Relaxed crystal structures

LiV2O4 (P2/m), relaxed in r2SCAN+U:
{"group": "P2/m", "cell": {"a": 4.957, "b": 3.004, "c": 5.071, "beta": 106.05}, "sites": [["Li", "1a", 0, 0, 0], ["V", "1f", 0, 0.5, 0.5], ["V", "1g", 0.5, 0, 0.5], ["O", "2m", 0.2173, 0, 0.706], ["O", "2n", 0.7463, 0.5, 0.7148]]}

LiVO2 (P-1), relaxed in r2SCAN+U:
{"group": "P-1", "cell": {"a": 2.905, "b": 2.915, "c": 14.804, "alpha": 90.39, "beta": 90.11, "gamma": 119.25}, "sites": [["Li", "1a", 0, 0, 0], ["Li", "2i", 0.2875, 0.6057, 0.3289], ["V", "1f", 0.5, 0, 0.5], ["V", "2i", 0.3395, 0.661, 0.8365], ["O", "2i", 0.0179, 0.9993, 0.7608], ["O", "2i", 0.1893, 0.3539, 0.5758], ["O", "2i", 0.3392, 0.6778, 0.0878]]}

NaLiV2O4 (C2/m), relaxed in r2SCAN+U:
{"group": "C2/m", "cell": {"a": 5.18, "b": 2.939, "c": 10.31, "beta": 98.87}, "sites": [["Na", "2a", 0, 0, 0], ["Li", "2d", 0, 0.5, 0.5], ["V", "4i", 0.2478, 0, 0.7358], ["O", "4i", 0.1259, 0, 0.3724], ["O", "4i", 0.3789, 0, 0.1562]]}

NaLiV2O4 (Cm), relaxed in r2SCAN+U:
{"group": "Cm", "cell": {"a": 5.219, "b": 2.954, "c": 10.658, "beta": 99.32}, "sites": [["Na", "2a", 0, 0, 0], ["Li", "2a", 0.1843, 0, 0.5226], ["V", "2a", 0.5844, 0, 0.7386], ["V", "2a", 0.7547, 0, 0.2535], ["O", "2a", 0.1273, 0, 0.3504], ["O", "2a", 0.277, 0, 0.8394], ["O", "2a", 0.3786, 0, 0.1465], ["O", "2a", 0.8891, 0, 0.6293]]}

NaLiV2O4 (Amm2), relaxed in r2SCAN+U:
{"group": "Amm2", "cell": {"a": 10.404, "b": 2.933, "c": 5.161}, "sites": [["Na", "2a", 0, 0, 0], ["Li", "2b", 0.5, 0, 0.3432], ["V", "4c", 0.2611, 0, 0.6709], ["O", "4c", 0.155, 0, 0.3307], ["O", "4c", 0.3673, 0, 0.0117]]}

LiV2O5 (Cm), relaxed in r2SCAN+U:
{"group": "Cm", "cell": {"a": 11.342, "b": 3.531, "c": 4.85, "beta": 91.92}, "sites": [["Li", "2a", 0, 0, 0], ["V", "2a", 0.2691, 0, 0.7575], ["V", "2a", 0.567, 0, 0.5264], ["O", "2a", 0.0938, 0, 0.6668], ["O", "2a", 0.2695, 0, 0.0853], ["O", "2a", 0.4187, 0, 0.6857], ["O", "2a", 0.544, 0, 0.1911], ["O", "2a", 0.7367, 0, 0.6352]]}

Li3V3O8 (R-3m), relaxed in r2SCAN+U:
{"group": "R-3m", "cell": {"a": 5.773, "c": 14.284}, "sites": [["Li", "6c", 0, 0, 0.3805], ["Li", "3a", 0, 0, 0], ["V", "9d", 0.5, 0, 0.5], ["O", "6c", 0, 0, 0.2401], ["O", "18h", 0.1528, 0.8472, 0.0971]]}
